Relaxed crystal structures

HfS3 (P21/m), relaxed in r2SCAN+rVV10:
{"group": "P2_1/m", "cell": {"a": 5.104, "b": 3.596, "c": 8.987, "beta": 97.43}, "sites": [["Hf", "2e", 0.215, 0.25, 0.3453], ["S", "2e", 0.0301, 0.25, 0.8276], ["S", "2e", 0.6232, 0.25, 0.8301], ["S", "2e", 0.7377, 0.25, 0.4467]]}

PdS2 (Pbca), relaxed in r2SCAN:
{"group": "Pbca", "cell": {"a": 5.48, "b": 5.568, "c": 7.888}, "sites": [["Pd", "4a", 0, 0, 0], ["S", "8c", 0.1048, 0.1106, 0.4213]]}

IrS4 (P21/c), relaxed in r2SCAN+rVV10:
{"group": "P2_1/c", "cell": {"a": 7.002, "b": 4.664, "c": 6.499, "beta": 118.69}, "sites": [["Ir", "2a", 0, 0, 0], ["S", "4e", 0.1947, 0.171, 0.8129], ["S", "4e", 0.2854, 0.6764, 0.1893]]}

IrS4 (P21/m), relaxed in r2SCAN+rVV10:
{"group": "P2_1/m", "cell": {"a": 7.464, "b": 7.092, "c": 7.72, "beta": 93.45}, "sites": [["Ir", "2a", 0, 0, 0], ["Ir", "2c", 0, 0, 0.5], ["S", "2e", 0.1735, 0.25, 0.1226], ["S", "2e", 0.1758, 0.25, 0.3997], ["S", "2e", 0.8228, 0.25, 0.6009], ["S", "2e", 0.8229, 0.25, 0.8781], ["S", "4f", 0.1788, 0.0182, 0.7601], ["S", "4f", 0.423, 0.5928, 0.7756]]}

Ir2S7 (Pmmn), relaxed in r2SCAN+rVV10:
{"group": "Pmmn", "origin": 2, "cell": {"a": 7.002, "b": 7.739, "c": 7.19}, "sites": [["Ir", "4c", 0, 0, 0], ["S", "2a", 0.25, 0.25, 0.3488], ["S", "4e", 0.25, 0.1103, 0.8132], ["S", "4e", 0.25, 0.6129, 0.1832], ["S", "4f", 0.0032, 0.25, 0.1889]]}

Ir2S7 (P21/m), relaxed in r2SCAN+rVV10:
{"group": "P2_1/m", "cell": {"a": 7.033, "b": 7.729, "c": 6.715, "beta": 105.36}, "sites": [["Ir", "2a", 0, 0, 0], ["Ir", "2b", 0.5, 0, 0], ["S", "2e", 0.3479, 0.25, 0.3866], ["S", "4f", 0.1968, 0.1099, 0.7924], ["S", "4f", 0.3001, 0.6125, 0.2009], ["S", "2e", 0.0566, 0.25, 0.2099], ["S", "2e", 0.5497, 0.25, 0.2098]]}

ZrS3 (P21/m), relaxed in r2SCAN+rVV10:
{"group": "P2_1/m", "cell": {"a": 5.147, "b": 3.637, "c": 9.014, "beta": 97.38}, "sites": [["Zr", "2e", 0.2153, 0.25, 0.3453], ["S", "2e", 0.0274, 0.25, 0.8285], ["S", "2e", 0.626, 0.25, 0.8317], ["S", "2e", 0.7375, 0.25, 0.4456]]}
